Relaxed surfaces of SrCa2Al6C6 (P-31m)

Miller indices refer to the conventional cell with roughly a = 6.0 Å, c = 6.4 Å. A slab's termination, or an adsorbate's site, needn't be the most stable one. Unless it was free, the lattice is the bulk crystal's, which may come from another functional.

A (2-1-11) slab (24 Al, 24 C, 8 Ca and 4 Sr atoms), relaxed in r2SCAN:
60
Lattice="8.7745 0 0 2.5567 8.3938 0 0 0 25.2199" pbc="T T F"
Al 0.404 0.299 7.972
Al 7.081 3.086 7.991
Al 5.016 5.874 7.991
Sr 9.186 6.805 8.094
C 7.423 1.169 8.396
Ca 4.598 1.267 8.406
C 5.324 3.944 8.395
Ca 2.552 4.029 8.406
C 3.281 6.76 8.396
C 1.902 1.409 8.718
C 8.593 4.195 8.754
C 6.517 6.998 8.754
Al 9.004 2.344 9.436
Al 4.866 7.93 9.436
Al 6.944 5.144 9.456
Al 7.028 0.852 10.411
Al 4.962 3.676 10.426
Al 2.863 6.474 10.411
C 5.324 1.758 11.106
C 3.233 4.581 11.106
C 9.933 7.358 11.118
Ca 9.306 4.736 11.248
Ca 7.242 7.522 11.248
Sr 2.585 1.915 11.28
C 8.581 2.022 11.408
C 6.496 4.812 11.389
C 4.435 7.62 11.408
Al 0.16 0.119 12.078
Al 6.875 2.9 12.059
Al 4.778 5.732 12.059
Al 9.582 7.098 13.142
Al 4.965 1.485 13.161
Al 2.868 4.317 13.161
C 3.247 2.405 13.831
C 9.936 5.195 13.812
C 7.865 7.991 13.812
Sr 7.158 5.302 13.94
Ca 9.211 2.481 13.972
Ca 5.057 8.089 13.972
C 6.51 2.636 14.114
C 4.418 5.46 14.114
C 11.141 8.253 14.102
Al 6.88 0.743 14.809
Al 4.781 3.541 14.794
Al 2.715 6.365 14.809
Al 2.799 2.073 15.764
Al 9.514 4.873 15.784
Al 7.434 7.681 15.784
C 3.226 0.219 16.466
C 1.15 3.022 16.466
C 7.841 5.808 16.502
C 6.462 0.457 16.824
Ca 7.191 3.188 16.814
C 4.418 3.273 16.825
Ca 5.145 5.95 16.814
C 2.32 6.048 16.824
Sr 0.556 0.412 17.126
Al 4.727 1.343 17.229
Al 2.662 4.131 17.229
Al 9.339 6.918 17.248

A (2-1-11) slab with H added as an adsorbate (24 Al, 24 C, 8 Ca, 1 H and 4 Sr atoms, net moment 1 μB), relaxed in r2SCAN with the first 30 atoms held:
61
Lattice="8.7745 0 0 2.5567 8.3938 0 0 0 25.2199" pbc="T T F"
Al 0.404 0.299 6.722
Al 7.081 3.086 6.741
Al 5.016 5.874 6.741
Sr 9.186 6.805 6.844
C 7.423 1.169 7.146
C 5.324 3.944 7.145
C 3.281 6.76 7.146
Ca 4.598 1.267 7.156
Ca 2.552 4.029 7.156
C 1.902 1.409 7.468
C 8.593 4.195 7.504
C 6.517 6.998 7.504
Al 9.004 2.344 8.186
Al 6.944 5.144 8.206
Al 4.866 7.93 8.186
Al 7.028 0.852 9.161
Al 4.962 3.676 9.176
Al 2.863 6.474 9.161
C 5.324 1.758 9.856
C 3.233 4.581 9.856
C 9.933 7.358 9.868
Sr 2.585 1.915 10.03
Ca 9.306 4.736 9.998
Ca 7.242 7.522 9.998
C 6.496 4.812 10.139
C 8.581 2.022 10.158
C 4.435 7.62 10.158
Al 0.16 0.119 10.828
Al 6.875 2.9 10.809
Al 4.778 5.732 10.809
Al 4.97 1.478 11.92
Al 2.862 4.324 11.92
Al 9.584 7.099 11.888
C 3.248 2.406 12.589
C 9.919 5.206 12.585
C 7.87 7.972 12.585
Ca 9.221 2.487 12.732
Sr 7.165 5.308 12.685
Ca 5.067 8.097 12.733
C 11.145 8.256 12.83
C 6.516 2.636 12.857
C 4.42 5.465 12.857
Al 6.898 0.734 13.548
Al 4.782 3.542 13.532
Al 2.712 6.385 13.548
Al 2.806 2.079 14.529
Al 9.556 4.909 14.582
Al 7.48 7.711 14.582
C 3.244 0.226 15.239
C 1.161 3.038 15.239
C 7.841 5.808 15.276
C 6.471 0.49 15.532
Ca 7.159 3.09 15.484
Ca 5.042 5.948 15.484
C 2.354 6.048 15.532
C 4.439 3.288 15.572
Sr 0.601 0.445 15.993
Al 4.742 1.36 15.995
Al 2.683 4.14 15.995
Al 9.453 7.002 16.249
H 7.517 5.569 16.314

A (2-1-11) slab with H added as an adsorbate (24 Al, 24 C, 8 Ca, 1 H and 4 Sr atoms), relaxed in r2SCAN with the first 30 atoms held:
61
Lattice="8.7745 0 0 2.5567 8.3938 0 0 0 25.2199" pbc="T T F"
Al 0.404 0.299 6.722
Al 7.081 3.086 6.741
Al 5.016 5.874 6.741
Sr 9.186 6.805 6.844
C 7.423 1.169 7.146
C 5.324 3.944 7.145
C 3.281 6.76 7.146
Ca 4.598 1.267 7.156
Ca 2.552 4.029 7.156
C 1.902 1.409 7.468
C 8.593 4.195 7.504
C 6.517 6.998 7.504
Al 9.004 2.344 8.186
Al 6.944 5.144 8.206
Al 4.866 7.93 8.186
Al 7.028 0.852 9.161
Al 4.962 3.676 9.176
Al 2.863 6.474 9.161
C 5.324 1.758 9.856
C 3.233 4.581 9.856
C 9.933 7.358 9.868
Sr 2.585 1.915 10.03
Ca 9.306 4.736 9.998
Ca 7.242 7.522 9.998
C 6.496 4.812 10.139
C 8.581 2.022 10.158
C 4.435 7.62 10.158
Al 0.16 0.119 10.828
Al 6.875 2.9 10.809
Al 4.778 5.732 10.809
Al 4.963 1.487 11.915
Al 2.873 4.316 11.91
Al 9.582 7.097 11.894
C 3.235 2.405 12.582
C 9.934 5.185 12.558
C 7.855 7.984 12.569
Ca 9.212 2.477 12.748
Sr 7.164 5.293 12.723
C 6.503 2.627 12.847
Ca 5.06 8.11 12.764
C 11.13 8.246 12.836
C 4.416 5.458 12.852
Al 6.881 0.742 13.582
Al 4.779 3.533 13.569
Al 2.712 6.367 13.582
Al 2.791 2.154 14.552
Al 9.583 4.847 14.559
Al 7.428 7.676 14.562
C 3.22 0.24 15.22
C 1.085 2.983 15.221
C 7.858 5.799 15.26
C 6.459 0.453 15.573
Ca 7.233 3.208 15.621
C 4.383 3.277 15.551
Ca 5.057 5.882 15.595
C 2.322 6.018 15.554
Sr 0.581 0.428 15.95
Al 4.728 1.367 15.98
Al 9.362 6.909 15.999
Al 2.589 4.083 16.338
H 2.521 4.011 17.951

A (2-1-11) slab with H added as an adsorbate (24 Al, 24 C, 8 Ca, 1 H and 4 Sr atoms), relaxed in r2SCAN with the first 30 atoms held:
61
Lattice="8.7745 0 0 2.5567 8.3938 0 0 0 25.2199" pbc="T T F"
Al 0.404 0.299 6.722
Al 7.081 3.086 6.741
Al 5.016 5.874 6.741
Sr 9.186 6.805 6.844
C 7.423 1.169 7.146
C 5.324 3.944 7.145
C 3.281 6.76 7.146
Ca 4.598 1.267 7.156
Ca 2.552 4.029 7.156
C 1.902 1.409 7.468
C 8.593 4.195 7.504
C 6.517 6.998 7.504
Al 9.004 2.344 8.186
Al 6.944 5.144 8.206
Al 4.866 7.93 8.186
Al 7.028 0.852 9.161
Al 4.962 3.676 9.176
Al 2.863 6.474 9.161
C 5.324 1.758 9.856
C 3.233 4.581 9.856
C 9.933 7.358 9.868
Sr 2.585 1.915 10.03
Ca 9.306 4.736 9.998
Ca 7.242 7.522 9.998
C 6.496 4.812 10.139
C 8.581 2.022 10.158
C 4.435 7.62 10.158
Al 0.16 0.119 10.828
Al 6.875 2.9 10.809
Al 4.778 5.732 10.809
Al 4.974 1.486 11.911
Al 2.871 4.325 11.911
Al 9.585 7.1 11.879
C 9.947 5.204 12.547
C 7.876 7.999 12.547
C 3.284 2.433 12.626
Ca 9.191 2.48 12.683
Sr 7.162 5.306 12.663
Ca 5.05 8.07 12.683
C 6.518 2.635 12.882
C 4.42 5.467 12.882
C 11.138 8.251 12.853
Al 4.803 3.558 13.536
Al 6.885 0.737 13.552
Al 2.711 6.372 13.552
Al 2.729 2.022 14.488
Al 9.513 4.886 14.492
Al 7.445 7.677 14.492
C 3.215 0.211 15.19
C 1.138 3.015 15.191
C 7.83 5.801 15.225
Ca 7.278 3.18 15.514
Ca 5.162 6.036 15.514
C 6.443 0.437 15.57
C 4.414 3.271 15.643
C 2.295 6.037 15.57
Sr 0.523 0.388 15.923
Al 4.697 1.257 16.018
Al 2.57 4.128 16.018
Al 9.312 6.899 16.005
H 4.98 3.69 16.508
